Relaxed structures from a DFT study of gaseous SiH(NMe2)3; name: tris(dimethylamino)silane (3DMAS)

They can include metastable forms and fragments. An ion may have rearranged or come apart. Learned potentials proposed many of the starting structures.

The neutral form of SiH(NMe2)3 (6 C, 19 H, 3 N and 1 Si atoms, singlet), relaxed in ωB97X-D3(BJ):
29
pbc="F F F"
Si -0.477 0.433 -0.248
H -1.502 1.264 -0.939
C -0.551 -2.201 0.6
N -1.216 -1.113 -0.088
C -2.28 -1.549 -0.967
H -1.26 -2.763 1.237
H 0.247 -1.811 1.249
H -0.095 -2.923 -0.106
H -1.917 -2.237 -1.757
H -3.068 -2.082 -0.402
H -2.748 -0.684 -1.46
C 0.961 1.954 1.583
N -0.011 0.907 1.336
C -0.795 0.578 2.511
H 0.479 2.877 1.961
H 1.705 1.637 2.338
H 1.496 2.205 0.657
H -1.55 -0.182 2.266
H -1.321 1.467 2.912
H -0.153 0.181 3.32
C 0.858 0.955 -2.626
N 0.927 0.584 -1.229
C 2.179 -0.045 -0.858
H 1.653 1.681 -2.883
H 0.976 0.083 -3.299
H -0.111 1.426 -2.849
H 2.366 -0.972 -1.435
H 3.035 0.634 -1.034
H 2.173 -0.306 0.211

The cation of SiH(NMe2)3 (6 C, 19 H, 3 N and 1 Si atoms, charge +1, doublet), relaxed in ωB97X-D3(BJ):
29
pbc="F F F"
Si -0.535 0.666 -0.014
H -1.569 1.549 -0.588
C -0.435 -2.11 0.372
N -1.137 -0.973 -0.195
C -2.107 -1.293 -1.228
H -1.167 -2.809 0.811
H 0.259 -1.78 1.154
H 0.122 -2.656 -0.41
H -1.618 -1.792 -2.084
H -2.859 -1.989 -0.82
H -2.614 -0.385 -1.577
C 1.138 1.871 1.799
N 0.075 0.905 1.529
C -0.664 0.482 2.717
H 0.743 2.772 2.299
H 1.908 1.424 2.451
H 1.624 2.188 0.864
H -1.478 -0.207 2.445
H -1.11 1.345 3.24
H 0.005 -0.04 3.421
C 0.486 0.817 -2.599
N 0.745 0.551 -1.193
C 1.978 -0.164 -0.918
H 1.321 1.399 -3.022
H 0.407 -0.125 -3.171
H -0.442 1.392 -2.719
H 1.985 -1.147 -1.422
H 2.833 0.416 -1.305
H 2.106 -0.308 0.162
